Relaxed structures from a DFT study of Zn on Mo's site in free-standing monolayer 2H-MoSe2

They can include metastable forms and reference structures, such as a clean host or a free molecule. Learned potentials proposed many of the starting structures, and made any amorphous part.

A slab (Mo80Se162Zn, net moment 2 μB), relaxed in r2SCAN+rVV10:
243
Lattice="29.733 0 0 -14.8665 25.7495 0 0 0 19" pbc="T T F"
Se -12.972 24.654 7.655
Se 6.637 1.921 7.941
Se 3.314 1.956 7.899
Se 0.007 2.107 7.909
Se 1.669 4.881 7.948
Se 16.52 19.042 7.945
Se -11.501 21.858 7.882
Se -8.219 21.911 7.944
Se 14.827 21.902 7.905
Se 13.056 24.695 7.926
Se -9.813 24.779 7.88
Se 9.933 1.911 7.979
Se 13.228 1.909 8.003
Se 16.527 1.908 8.017
Se 19.829 1.908 8.025
Se 23.142 1.909 8.031
Se -1.665 4.834 8.003
Se 4.972 4.807 7.955
Se 8.277 4.782 7.976
Se 11.578 4.772 7.996
Se 14.878 4.768 8.011
Se 18.18 4.766 8.022
Se 21.482 4.763 8.03
Se 24.783 4.753 8.03
Se 9.922 7.636 7.994
Se 13.225 7.628 8.005
Se 16.527 7.624 8.014
Se 19.829 7.622 8.022
Se 23.128 7.624 8.024
Se -3.313 7.655 8.016
Se -0.003 7.679 7.998
Se 3.316 7.681 7.981
Se 6.619 7.651 7.984
Se -4.959 10.498 8.016
Se -1.656 10.512 8.01
Se 1.652 10.52 8
Se 4.961 10.513 7.995
Se 8.265 10.497 7.997
Se 11.569 10.487 8
Se 14.873 10.483 8.005
Se 18.176 10.481 8.011
Se 21.477 10.483 8.017
Se -6.605 13.348 8.009
Se 9.909 13.344 7.997
Se 13.215 13.339 7.995
Se 16.523 13.337 7.997
Se 19.827 13.339 8.003
Se -3.305 13.358 8.011
Se -0.004 13.364 8.008
Se 3.3 13.364 8.004
Se 6.604 13.354 8
Se -8.25 16.198 7.992
Se -4.951 16.208 8.002
Se -1.653 16.215 8.008
Se 1.646 16.217 8.008
Se 4.944 16.211 8.004
Se 8.242 16.198 7.996
Se 11.551 16.192 7.987
Se 14.863 16.191 7.978
Se 18.177 16.192 7.981
Se -9.89 19.041 7.959
Se 9.873 19.038 7.984
Se 13.19 19.041 7.96
Se -6.591 19.059 7.981
Se -3.297 19.07 7.999
Se -0.002 19.074 8.008
Se 3.291 19.071 8.009
Se 6.583 19.06 8.002
Se -4.935 21.927 7.981
Se -1.645 21.933 8.002
Se 1.646 21.933 8.012
Se 4.936 21.928 8.011
Se 8.216 21.913 8.002
Se 11.476 21.867 7.956
Se -6.568 24.793 7.958
Se -3.286 24.795 7.991
Se 0.005 24.796 8.009
Se 3.296 24.795 8.017
Se 6.583 24.791 8.018
Se 9.851 24.774 8.009
Se 26.485 1.873 8.08
Zn -14.728 25.684 9.001
Mo -13.169 22.83 9.477
Mo -11.49 25.738 9.473
Mo 6.63 0 9.591
Mo 9.921 0.002 9.636
Mo 4.97 2.874 9.582
Mo 8.269 2.865 9.622
Mo 1.697 2.983 9.583
Mo 6.618 5.734 9.629
Mo 9.919 5.725 9.646
Mo 0.009 5.775 9.649
Mo 3.325 5.77 9.625
Mo 4.969 8.606 9.646
Mo 8.268 8.588 9.65
Mo 14.868 14.296 9.647
Mo 9.898 17.143 9.649
Mo -9.907 17.156 9.637
Mo 13.21 17.151 9.632
Mo 16.52 17.156 9.625
Mo -11.552 20.007 9.594
Mo -8.253 20.019 9.62
Mo -4.954 20.026 9.646
Mo 11.532 19.985 9.63
Mo 14.862 20.008 9.588
Mo 13.133 22.789 9.594
Mo -9.896 22.88 9.559
Mo -6.597 22.887 9.619
Mo 13.217 0.001 9.66
Mo 16.515 -0.001 9.673
Mo 11.569 2.863 9.65
Mo 14.871 2.861 9.668
Mo 18.175 2.86 9.679
Mo 21.482 2.855 9.686
Mo 24.796 2.85 9.699
Mo -1.614 2.976 9.697
Mo 13.221 5.722 9.662
Mo 16.524 5.72 9.674
Mo 19.828 5.719 9.683
Mo 23.135 5.718 9.685
Mo -3.311 5.753 9.676
Mo -4.96 8.597 9.677
Mo -1.653 8.611 9.667
Mo 1.662 8.615 9.652
Mo 11.569 8.582 9.658
Mo 14.872 8.58 9.666
Mo 18.175 8.579 9.674
Mo 21.477 8.58 9.679
Mo -6.609 11.448 9.672
Mo 9.915 11.442 9.656
Mo 13.219 11.439 9.658
Mo 16.522 11.439 9.662
Mo 19.824 11.44 9.668
Mo -3.306 11.456 9.671
Mo 0 11.461 9.666
Mo 3.308 11.459 9.659
Mo 6.612 11.45 9.656
Mo -8.259 14.302 9.66
Mo -4.957 14.309 9.666
Mo -1.655 14.313 9.668
Mo 1.649 14.312 9.666
Mo 4.953 14.307 9.662
Mo 8.256 14.298 9.657
Mo 11.563 14.295 9.651
Mo 18.172 14.299 9.652
Mo -6.606 17.164 9.651
Mo -3.306 17.168 9.662
Mo -0.005 17.169 9.667
Mo 3.296 17.165 9.667
Mo 6.597 17.155 9.66
Mo -1.654 20.028 9.662
Mo 1.644 20.026 9.669
Mo 4.941 20.019 9.667
Mo 8.237 20.003 9.655
Mo -3.301 22.889 9.651
Mo -0.004 22.889 9.667
Mo 3.293 22.885 9.673
Mo 6.583 22.875 9.67
Mo 9.87 22.854 9.654
Mo 4.942 25.747 9.678
Mo 8.229 25.741 9.679
Mo 11.485 25.658 9.706
Se -13.353 24.875 10.979
Se 3.297 1.875 11.187
Se 0.031 2.028 11.241
Se -11.574 21.954 11.209
Se 14.893 21.955 11.194
Se -9.934 24.797 11.207
Se 6.599 1.906 11.256
Se 9.904 1.909 11.294
Se 13.21 1.908 11.317
Se 16.516 1.907 11.331
Se 19.822 1.904 11.339
Se 23.135 1.898 11.345
Se 26.488 1.876 11.331
Se 1.688 4.822 11.292
Se 4.964 4.762 11.268
Se 8.259 4.765 11.289
Se 11.561 4.768 11.31
Se 14.866 4.768 11.326
Se 18.171 4.767 11.336
Se 21.48 4.765 11.341
Se 24.791 4.767 11.343
Se -1.644 4.86 11.338
Se 6.614 7.63 11.299
Se 9.914 7.627 11.309
Se 13.216 7.628 11.32
Se 16.52 7.629 11.329
Se 19.824 7.629 11.336
Se 23.129 7.632 11.338
Se -3.303 7.659 11.332
Se 0.015 7.668 11.315
Se 3.322 7.654 11.302
Se -4.957 10.504 11.332
Se -1.649 10.511 11.328
Se 1.659 10.509 11.318
Se 4.963 10.501 11.313
Se 8.264 10.49 11.312
Se 11.566 10.488 11.315
Se 14.868 10.49 11.32
Se 18.17 10.491 11.326
Se 21.473 10.493 11.33
Se 9.914 13.347 11.313
Se 13.218 13.35 11.31
Se -6.611 13.359 11.325
Se -3.307 13.362 11.327
Se -0.001 13.363 11.326
Se 3.304 13.358 11.321
Se 6.608 13.351 11.317
Se 16.518 13.353 11.311
Se 19.819 13.354 11.318
Se -8.263 16.217 11.308
Se -4.961 16.22 11.318
Se -1.658 16.219 11.325
Se 1.646 16.216 11.326
Se 4.95 16.208 11.322
Se 8.253 16.2 11.315
Se 11.566 16.206 11.302
Se 14.869 16.213 11.291
Se 18.166 16.217 11.296
Se 9.898 19.045 11.305
Se -9.916 19.08 11.276
Se -6.616 19.081 11.297
Se -3.312 19.079 11.315
Se -0.009 19.075 11.325
Se 3.293 19.069 11.327
Se 6.594 19.058 11.321
Se 13.225 19.069 11.273
Se 16.517 19.081 11.259
Se -8.273 21.943 11.255
Se -4.966 21.939 11.297
Se -1.661 21.936 11.318
Se 1.641 21.932 11.328
Se 4.939 21.923 11.33
Se 8.233 21.902 11.319
Se 11.533 21.875 11.3
Se 9.834 24.744 11.343
Se 13.12 24.704 11.258
Se -6.616 24.797 11.275
Se -3.31 24.797 11.307
Se -0.008 24.796 11.325
Se 3.291 24.791 11.333
Se 6.581 24.781 11.334

A slab (Mo35Se72Zn, charge -1, net moment 3 μB), relaxed in rev-vdW-DF2:
108
Lattice="19.8217 0 0 -9.9108 17.1661 0 0 0 19" pbc="T T F"
Se 3.287 1.898 7.844
Se 6.608 1.906 7.828
Se 9.911 1.907 7.828
Se 13.214 1.906 7.829
Se 16.534 1.898 7.845
Se 0 2.007 7.82
Se -1.66 4.817 7.813
Se 1.66 4.817 7.813
Se 4.955 4.769 7.828
Se 8.259 4.768 7.83
Se 11.563 4.768 7.83
Se 14.867 4.769 7.829
Se -3.305 7.642 7.824
Se 0 7.648 7.826
Se 3.305 7.642 7.824
Se 6.607 7.63 7.828
Se 9.911 7.63 7.83
Se 13.215 7.63 7.828
Se -4.945 10.483 7.824
Se -1.648 10.493 7.824
Se 1.648 10.493 7.824
Se 4.945 10.483 7.825
Se 8.258 10.491 7.829
Se 11.564 10.491 7.829
Se -6.569 13.319 7.813
Se -3.287 13.342 7.827
Se 0 13.347 7.825
Se 3.287 13.342 7.828
Se 6.568 13.319 7.814
Se 9.91 13.37 7.844
Se -8.168 16.16 7.815
Se -4.908 16.195 7.812
Se -1.64 16.207 7.824
Se 1.64 16.207 7.825
Se 4.908 16.195 7.814
Se 8.169 16.16 7.817
Zn 0 -0.002 9.489
Mo 4.958 2.863 9.499
Mo 8.26 2.859 9.5
Mo 11.562 2.859 9.501
Mo 14.864 2.863 9.501
Mo -1.667 2.953 9.501
Mo 1.667 2.953 9.5
Mo -3.308 5.747 9.5
Mo 0 5.749 9.5
Mo 3.308 5.747 9.5
Mo 6.606 5.724 9.5
Mo 9.911 5.722 9.501
Mo 13.216 5.724 9.501
Mo -4.954 8.584 9.5
Mo -1.653 8.594 9.5
Mo 1.653 8.594 9.5
Mo 4.954 8.584 9.501
Mo 8.257 8.583 9.501
Mo 11.565 8.583 9.501
Mo -6.588 11.428 9.5
Mo -3.295 11.438 9.5
Mo 0 11.444 9.501
Mo 3.295 11.438 9.501
Mo 6.588 11.428 9.501
Mo 9.911 11.441 9.5
Mo -8.187 14.246 9.498
Mo 8.187 14.246 9.499
Mo -4.932 14.292 9.5
Mo -1.642 14.3 9.501
Mo 1.642 14.3 9.501
Mo 4.932 14.292 9.501
Mo -6.52 17.133 9.498
Mo 6.52 17.133 9.5
Mo -3.28 17.157 9.5
Mo 0 17.164 9.501
Mo 3.28 17.157 9.501
Se 3.287 1.897 11.154
Se 6.607 1.906 11.172
Se 9.911 1.907 11.173
Se 13.214 1.906 11.173
Se 16.535 1.898 11.156
Se 0 2.008 11.179
Se -1.66 4.817 11.187
Se 1.66 4.817 11.187
Se 4.954 4.769 11.171
Se 8.258 4.768 11.171
Se 11.563 4.768 11.171
Se 14.868 4.769 11.172
Se -3.305 7.642 11.176
Se 0 7.648 11.173
Se 3.305 7.642 11.176
Se 6.607 7.629 11.173
Se 9.911 7.63 11.171
Se 13.215 7.63 11.173
Se -4.945 10.483 11.176
Se -1.648 10.493 11.176
Se 1.648 10.492 11.177
Se 4.945 10.483 11.177
Se 8.258 10.491 11.172
Se 11.564 10.491 11.172
Se -6.57 13.321 11.186
Se -3.288 13.342 11.174
Se 0 13.347 11.177
Se 3.288 13.342 11.175
Se 6.57 13.32 11.188
Se 9.911 13.371 11.155
Se -8.175 16.165 11.175
Se -4.909 16.196 11.186
Se -1.641 16.207 11.177
Se 1.64 16.207 11.177
Se 4.91 16.196 11.188
Se 8.175 16.164 11.177

A slab (Mo80Se162Zn, charge -1, net moment 3 μB), relaxed in r2SCAN+rVV10:
243
Lattice="29.733 0 0 -14.8665 25.7495 0 0 0 19" pbc="T T F"
Se 6.609 1.905 7.844
Se 9.915 1.906 7.845
Se 13.216 1.907 7.845
Se 16.517 1.907 7.845
Se 19.819 1.906 7.844
Se 23.124 1.905 7.845
Se 0 2.009 7.839
Se -1.66 4.83 7.829
Se 1.661 4.83 7.828
Se 4.954 4.771 7.844
Se 8.259 4.768 7.846
Se 11.563 4.768 7.845
Se 14.866 4.769 7.845
Se 18.17 4.768 7.845
Se 21.474 4.768 7.846
Se 24.779 4.771 7.844
Se 6.608 7.633 7.845
Se 9.911 7.63 7.845
Se 13.215 7.63 7.845
Se 16.518 7.63 7.845
Se 19.822 7.63 7.845
Se 23.125 7.633 7.844
Se -3.309 7.656 7.841
Se 0 7.664 7.843
Se 3.309 7.656 7.841
Se -4.957 10.502 7.843
Se -1.653 10.509 7.842
Se 1.654 10.509 7.843
Se 4.957 10.502 7.843
Se 8.259 10.492 7.845
Se 11.563 10.49 7.845
Se 14.866 10.491 7.845
Se 18.17 10.49 7.845
Se 21.474 10.492 7.845
Se -6.605 13.353 7.843
Se -3.302 13.358 7.843
Se 0 13.361 7.843
Se 3.302 13.358 7.843
Se 6.605 13.353 7.844
Se 9.91 13.351 7.845
Se 13.214 13.351 7.845
Se 16.518 13.351 7.845
Se 19.823 13.351 7.845
Se -8.25 16.205 7.843
Se -4.949 16.21 7.843
Se -1.65 16.214 7.843
Se 1.65 16.214 7.843
Se 4.949 16.21 7.843
Se 8.25 16.205 7.843
Se 11.56 16.21 7.844
Se 14.866 16.213 7.846
Se 18.173 16.21 7.845
Se -9.891 19.056 7.842
Se -6.592 19.064 7.842
Se -3.296 19.069 7.843
Se 0 19.071 7.843
Se 3.296 19.069 7.843
Se 6.591 19.064 7.842
Se 9.891 19.056 7.842
Se 13.211 19.074 7.845
Se 16.521 19.074 7.845
Se -11.513 21.896 7.829
Se -8.229 21.918 7.843
Se -4.939 21.926 7.842
Se -1.647 21.93 7.843
Se 1.647 21.93 7.843
Se 4.939 21.926 7.842
Se 8.229 21.918 7.844
Se 11.513 21.896 7.83
Se -13.124 24.743 7.836
Se 13.124 24.743 7.837
Se -9.853 24.772 7.829
Se -6.581 24.787 7.842
Se -3.293 24.792 7.843
Se 0 24.793 7.843
Se 3.293 24.792 7.843
Se 6.582 24.787 7.842
Se 9.852 24.772 7.829
Se 3.284 1.896 7.864
Se 26.449 1.896 7.865
Se 14.866 21.958 7.864
Zn 0 -0.002 9.499
Mo 13.219 -0.002 9.501
Mo 16.513 -0.002 9.501
Mo 4.959 2.863 9.5
Mo 8.263 2.859 9.501
Mo 11.565 2.861 9.501
Mo 14.866 2.861 9.501
Mo 18.168 2.861 9.501
Mo 21.471 2.859 9.501
Mo 24.774 2.863 9.5
Mo -1.661 2.965 9.501
Mo 1.661 2.966 9.5
Mo 6.607 5.726 9.501
Mo 9.912 5.723 9.501
Mo 13.215 5.722 9.502
Mo 16.518 5.722 9.501
Mo 19.821 5.723 9.501
Mo 23.126 5.726 9.501
Mo -3.311 5.757 9.5
Mo 0 5.764 9.499
Mo 3.311 5.757 9.5
Mo -4.961 8.599 9.501
Mo -1.656 8.609 9.5
Mo 1.656 8.61 9.501
Mo 4.961 8.599 9.501
Mo 8.26 8.585 9.501
Mo 11.563 8.583 9.502
Mo 14.867 8.583 9.502
Mo 18.17 8.583 9.501
Mo 21.473 8.585 9.501
Mo -6.608 11.449 9.501
Mo 6.608 11.449 9.502
Mo 9.911 11.444 9.502
Mo 13.215 11.444 9.502
Mo 16.518 11.444 9.502
Mo 19.822 11.444 9.501
Mo -3.305 11.456 9.501
Mo 0 11.459 9.501
Mo 3.305 11.456 9.501
Mo -8.255 14.302 9.501
Mo -4.953 14.307 9.502
Mo -1.651 14.311 9.502
Mo 1.651 14.311 9.502
Mo 4.953 14.307 9.502
Mo 8.255 14.302 9.502
Mo 11.561 14.303 9.501
Mo 14.866 14.304 9.501
Mo 18.172 14.303 9.501
Mo -9.9 17.154 9.501
Mo -6.598 17.159 9.501
Mo -3.299 17.164 9.502
Mo 0 17.166 9.502
Mo 3.299 17.164 9.502
Mo 6.598 17.159 9.501
Mo 9.899 17.154 9.501
Mo 13.211 17.165 9.501
Mo 16.522 17.165 9.501
Mo -11.536 20.003 9.501
Mo -8.238 20.011 9.501
Mo -4.943 20.02 9.501
Mo -1.648 20.024 9.502
Mo 1.648 20.024 9.502
Mo 4.943 20.02 9.501
Mo 8.238 20.011 9.501
Mo 11.536 20.003 9.501
Mo 14.866 20.024 9.501
Mo -13.129 22.828 9.499
Mo 13.129 22.828 9.5
Mo -9.875 22.868 9.5
Mo -6.583 22.879 9.501
Mo -3.293 22.884 9.501
Mo 0 22.885 9.502
Mo 3.293 22.884 9.501
Mo 6.583 22.879 9.501
Mo 9.875 22.868 9.501
Mo -11.467 25.705 9.499
Mo -8.225 25.739 9.5
Mo -4.939 25.746 9.501
Mo 4.939 25.746 9.501
Mo 8.225 25.739 9.501
Mo 11.468 25.705 9.5
Se 3.283 1.895 11.135
Se 26.45 1.895 11.136
Se 14.866 21.959 11.136
Se 6.608 1.905 11.156
Se 9.914 1.906 11.158
Se 13.216 1.907 11.158
Se 16.517 1.907 11.158
Se 19.819 1.906 11.158
Se 23.125 1.905 11.157
Se 0 2.012 11.162
Se -1.661 4.831 11.171
Se 1.661 4.83 11.171
Se 4.953 4.771 11.156
Se 8.258 4.768 11.156
Se 11.563 4.768 11.158
Se 14.867 4.768 11.158
Se 18.17 4.768 11.158
Se 21.475 4.768 11.156
Se 24.78 4.771 11.156
Se 6.608 7.633 11.158
Se 9.911 7.63 11.158
Se 13.215 7.629 11.158
Se 16.518 7.629 11.158
Se 19.822 7.629 11.158
Se 23.125 7.633 11.157
Se -3.309 7.656 11.159
Se 0 7.663 11.157
Se 3.309 7.655 11.159
Se -4.957 10.501 11.159
Se -1.653 10.509 11.16
Se 1.653 10.508 11.159
Se 4.957 10.501 11.16
Se 8.259 10.492 11.158
Se 11.563 10.49 11.158
Se 14.867 10.491 11.158
Se 18.17 10.49 11.158
Se 21.474 10.492 11.158
Se -6.605 13.353 11.159
Se -3.303 13.358 11.16
Se 0 13.36 11.16
Se 3.302 13.358 11.16
Se 6.605 13.353 11.16
Se 9.91 13.351 11.158
Se 13.215 13.352 11.158
Se 16.518 13.352 11.158
Se 19.823 13.351 11.158
Se -8.251 16.206 11.16
Se -4.949 16.21 11.16
Se -1.65 16.214 11.16
Se 1.65 16.214 11.161
Se 4.949 16.21 11.16
Se 8.251 16.206 11.16
Se 11.56 16.211 11.157
Se 14.866 16.214 11.156
Se 18.173 16.211 11.158
Se -9.891 19.056 11.16
Se -6.592 19.064 11.16
Se -3.296 19.069 11.16
Se 0 19.071 11.16
Se 3.296 19.069 11.16
Se 6.591 19.064 11.161
Se 9.891 19.056 11.16
Se 13.212 19.074 11.157
Se 16.521 19.074 11.157
Se -11.514 21.897 11.171
Se -8.23 21.918 11.158
Se -4.939 21.927 11.16
Se -1.647 21.931 11.16
Se 1.647 21.931 11.16
Se 4.939 21.927 11.16
Se 8.23 21.918 11.158
Se 11.514 21.897 11.172
Se -13.126 24.745 11.16
Se 13.127 24.746 11.16
Se -9.853 24.773 11.171
Se -6.582 24.788 11.16
Se -3.293 24.792 11.16
Se 0 24.793 11.159
Se 3.293 24.792 11.159
Se 6.582 24.788 11.16
Se 9.854 24.773 11.172

A slab (Mo35Se72Zn, charge -2, net moment 2 μB), relaxed in rev-vdW-DF2:
108
Lattice="19.8217 0 0 -9.9108 17.1661 0 0 0 19" pbc="T T F"
Se 3.322 1.918 7.824
Se 6.62 1.907 7.829
Se 9.918 1.906 7.829
Se 13.224 1.902 7.829
Se 0.014 1.986 7.828
Se -1.651 4.814 7.808
Se 1.666 4.799 7.819
Se 4.962 4.779 7.829
Se 8.266 4.772 7.829
Se 11.571 4.768 7.831
Se 14.877 4.763 7.829
Se -3.301 7.64 7.825
Se 0.003 7.643 7.826
Se 3.302 7.641 7.82
Se 6.61 7.636 7.828
Se 9.915 7.637 7.831
Se 13.219 7.632 7.828
Se -4.945 10.488 7.825
Se -1.651 10.491 7.822
Se 1.641 10.489 7.823
Se 4.937 10.479 7.823
Se 8.259 10.502 7.829
Se 11.563 10.502 7.829
Se -6.567 13.329 7.808
Se -3.291 13.347 7.827
Se -0.007 13.343 7.823
Se 3.273 13.334 7.824
Se 6.546 13.309 7.805
Se 8.133 16.14 7.82
Se -8.182 16.184 7.826
Se -4.921 16.209 7.818
Se -1.643 16.205 7.82
Se 1.633 16.202 7.823
Se 4.888 16.18 7.805
Se 16.558 1.882 7.859
Se 9.909 13.398 7.857
Mo 3.391 0.026 9.497
Mo 1.718 2.923 9.498
Mo 4.973 2.871 9.498
Mo 8.271 2.863 9.499
Mo 11.571 2.857 9.499
Mo 14.875 2.857 9.5
Mo -1.629 2.959 9.5
Mo -3.299 5.743 9.499
Mo 0.001 5.745 9.499
Mo 6.615 5.732 9.499
Mo 9.918 5.726 9.499
Mo 13.224 5.724 9.499
Mo 3.308 5.754 9.499
Mo -4.95 8.586 9.499
Mo -1.65 8.594 9.499
Mo 1.653 8.592 9.499
Mo 4.949 8.583 9.499
Mo 8.26 8.592 9.499
Mo 11.569 8.59 9.499
Mo -6.587 11.437 9.499
Mo -3.294 11.441 9.499
Mo -0.005 11.441 9.499
Mo 3.285 11.433 9.499
Mo 6.577 11.425 9.499
Mo 9.912 11.453 9.499
Mo 8.146 14.23 9.5
Mo -8.163 14.276 9.498
Mo -4.935 14.295 9.499
Mo -1.643 14.301 9.499
Mo 1.633 14.295 9.499
Mo 4.912 14.28 9.5
Mo 3.272 17.149 9.5
Mo 6.486 17.105 9.501
Zn 9.865 17.14 9.495
Mo -3.274 17.154 9.499
Mo -0.003 17.16 9.499
Se 16.558 1.883 11.142
Se 9.91 13.398 11.141
Se 3.322 1.918 11.172
Se 6.62 1.908 11.168
Se 9.918 1.906 11.17
Se 13.224 1.902 11.17
Se 0.014 1.985 11.169
Se -1.651 4.814 11.19
Se 1.667 4.799 11.178
Se 4.962 4.779 11.168
Se 8.265 4.772 11.169
Se 11.571 4.768 11.168
Se 14.877 4.763 11.17
Se -3.301 7.64 11.173
Se 0.003 7.643 11.172
Se 3.302 7.64 11.178
Se 6.61 7.636 11.17
Se 9.915 7.636 11.167
Se 13.219 7.632 11.17
Se -4.945 10.488 11.173
Se -1.651 10.491 11.176
Se 1.641 10.488 11.176
Se 4.937 10.479 11.175
Se 8.259 10.501 11.169
Se 11.563 10.502 11.169
Se -6.568 13.33 11.19
Se -3.291 13.347 11.172
Se -0.007 13.343 11.176
Se 3.273 13.333 11.175
Se 6.546 13.308 11.194
Se 8.133 16.14 11.18
Se -8.187 16.187 11.166
Se -4.922 16.21 11.178
Se -1.643 16.206 11.178
Se 1.632 16.202 11.175
Se 4.887 16.18 11.195
